Relaxed structures from a DFT study of these cases:
- a (111) superlattice of rock-salt SrO and BaO; 2 and 1 cation planes in turn, stress-free
- rock-salt BaO; stress-free

They can include metastable forms, forms that only their symmetry keeps from distorting, and reference structures, such as a clean host or a free molecule. Many lattices were held, and may come from another functional. Learned potentials proposed many of the starting structures, and made any amorphous part.

A crystal, started in the rock salt structure (BaSr2O3), relaxed in PBEsol with the lattice free:
{"group": "P-3m1", "cell": {"a": 3.703, "c": 9.124}, "sites": [["Ba", "1b", 0, 0, 0.5], ["O", "1a", 0, 0, 0], ["O", "2d", "1/3", "2/3", 0.6805], ["Sr", "2d", "1/3", "2/3", 0.1598]]}

A crystal, started in the rock salt structure (BaSr2O3), relaxed in r2SCAN+rVV10 with the lattice free:
{"group": "P-3m1", "cell": {"a": 3.717, "c": 9.164}, "sites": [["Ba", "1b", 0, 0, 0.5], ["O", "1a", 0, 0, 0], ["O", "2d", "1/3", "2/3", 0.6813], ["Sr", "2d", "1/3", "2/3", 0.1595]]}

A crystal, started in the rock salt structure (BaSr2O3), relaxed in LDA with the lattice free:
{"group": "P-3m1", "cell": {"a": 3.663, "c": 9.034}, "sites": [["Ba", "1b", 0, 0, 0.5], ["O", "1a", 0, 0, 0], ["O", "2d", "1/3", "2/3", 0.6813], ["Sr", "2d", "1/3", "2/3", 0.1594]]}
